Relaxed structures from a DFT study of the gas-phase reaction HfCl4 + Si(OH)2(OSiH3)2 → Hf(OSi(OH)(OSiH3)2)Cl3 + HCl; second reactant: a molecular model of a geminal silanol, surface modeled: silica

They can include metastable forms and fragments. Learned potentials proposed many of the starting structures.

The reactants' complex (4 Cl, 8 H, 1 Hf, 4 O and 3 Si atoms, singlet), relaxed in ωB97X-D3(BJ):
20
pbc="F F F"
Hf -1.536 0.375 1.928
Cl -2.93 2.217 2.247
Cl 0.529 1.406 2.641
Cl -2.906 -0.821 0.339
Cl -1.841 -1.053 3.747
O -0.626 1.204 -0.093
H -0.181 2.047 0.073
Si 0.367 -0.09 -0.46
O 0.016 -1.056 0.858
H -0.406 -1.904 0.665
O 1.891 0.357 -0.466
Si 3.239 0.531 0.495
H 4.402 0.209 -0.363
H 3.315 1.936 0.952
H 3.157 -0.41 1.633
O -0.079 -0.801 -1.81
Si -1.351 -0.993 -2.865
H -2.239 0.187 -2.784
H -2.067 -2.24 -2.521
H -0.754 -1.102 -4.216
